Relaxed structures: Fm-3m Au(100) on Pn-3m Ag2O(100)

5 cells of Au(100) on 2 of Ag2O(100), with [031] along [011]; the film is strained by +2.9% and +2.9% in the plane and −5.4% along its normal. The learned potential PET-MAD placed the film on the substrate, for up to three pairs of terminations. DFT then relaxed up to 6 Å on each side of the interface, with the rest of the substrate held and the rest of the film rigid, and the same atoms of each slab alone.

The interface (Ag40Au30O20), relaxed in r2SCAN+rVV10:
90
Lattice="4.7286 4.7286 0 -4.7286 4.7286 0 0 0 46.08" pbc="T T F"
Ag -1.149 1.167 6.616
Ag -1.149 5.896 6.616
O -2.673 2.689 6.843
O 2.055 2.689 6.843
Ag 1.121 1.397 8.114
Ag -1.383 3.624 8.114
Ag 3.346 3.624 8.114
Ag 1.121 6.126 8.114
O 0.004 0.011 9.203
O 0.004 4.739 9.203
Ag -1.169 1.176 10.434
Ag -3.551 3.559 10.418
Ag 1.177 3.559 10.418
Ag -1.169 5.904 10.434
O -2.364 2.364 11.613
O 2.364 2.364 11.613
Ag 1.182 1.182 12.795
Ag -1.182 3.546 12.795
Ag 3.546 3.546 12.795
Ag 1.182 5.911 12.795
O 0 0 13.977
O 0 4.729 13.977
Ag -1.182 1.182 15.159
Ag -3.546 3.546 15.159
Ag 1.182 3.546 15.159
Ag -1.182 5.911 15.159
O -2.364 2.364 16.341
O 2.364 2.364 16.341
Ag 1.182 1.182 17.523
Ag -1.182 3.546 17.523
Ag 3.546 3.546 17.523
Ag 1.182 5.911 17.523
O 0 0 18.706
O 0 4.729 18.706
Ag -1.182 1.182 19.888
Ag -3.546 3.546 19.888
Ag 1.182 3.546 19.888
Ag -1.182 5.911 19.888
O -2.364 2.364 21.07
O 2.364 2.364 21.07
Ag 1.182 1.182 22.252
Ag -1.182 3.546 22.252
Ag 3.546 3.546 22.252
Ag 1.182 5.911 22.252
O 0 0 23.434
O 0 4.729 23.434
Ag -1.169 1.35 24.512
Ag -3.423 3.642 24.572
Ag 1.522 3.778 24.559
Ag -0.903 6.124 24.679
O -2.158 2.637 25.822
O -1.811 7.584 25.857
Ag 1.195 1.292 26.128
Ag -0.383 3.543 26.729
Ag 1.452 5.913 26.943
Ag 3.865 4.364 27.071
Ag -2.858 3.849 27.831
Ag -1.326 6.356 27.789
O -0.167 1.387 28.079
O 0.902 4.332 28.216
Au -1.761 1.853 29.558
Au 2.438 3.675 29.604
Au -3.426 5.724 29.721
Au -0.723 4.586 29.764
Au 0.305 7.458 29.783
Au 0.306 2.783 31.643
Au -2.538 3.715 31.643
Au 4.102 4.737 31.613
Au 1.296 5.536 31.608
Au -1.6 6.554 31.663
Au -1.593 1.835 33.585
Au 2.223 3.718 33.589
Au -0.625 4.673 33.577
Au -3.481 5.606 33.588
Au 0.312 7.497 33.559
Au 0.313 2.774 35.52
Au -2.524 3.72 35.52
Au 4.096 4.666 35.52
Au 1.259 5.611 35.52
Au -1.578 6.557 35.52
Au -1.579 1.824 37.489
Au 2.204 3.716 37.489
Au -0.633 4.662 37.489
Au -3.47 5.607 37.489
Au 0.313 7.499 37.489
Au 0.316 2.771 39.417
Au -2.522 3.716 39.417
Au 4.098 4.662 39.417
Au 1.261 5.608 39.417
Au -1.576 6.553 39.417

The strained slab of Fm-3m Au(100) alone (Au30), relaxed in r2SCAN+rVV10:
30
Lattice="4.7286 4.7286 0 -4.7286 4.7286 0 0 0 23.04" pbc="T T F"
Au -1.575 1.831 6.642
Au 2.207 3.722 6.642
Au -0.63 4.668 6.642
Au -3.467 5.614 6.642
Au 0.316 7.505 6.642
Au 0.314 2.776 8.567
Au -2.524 3.722 8.567
Au 4.096 4.668 8.567
Au 1.259 5.613 8.567
Au -1.578 6.559 8.567
Au -1.578 1.832 10.54
Au 2.205 3.724 10.54
Au -0.633 4.669 10.54
Au -3.47 5.615 10.54
Au 0.313 7.506 10.54
Au 0.314 2.778 12.501
Au -2.524 3.724 12.501
Au 4.096 4.67 12.501
Au 1.259 5.615 12.501
Au -1.578 6.561 12.501
Au -1.578 1.828 14.47
Au 2.205 3.72 14.47
Au -0.633 4.665 14.47
Au -3.47 5.611 14.47
Au 0.313 7.503 14.47
Au 0.316 2.774 16.398
Au -2.521 3.72 16.398
Au 4.099 4.666 16.398
Au 1.262 5.612 16.398
Au -1.576 6.557 16.398
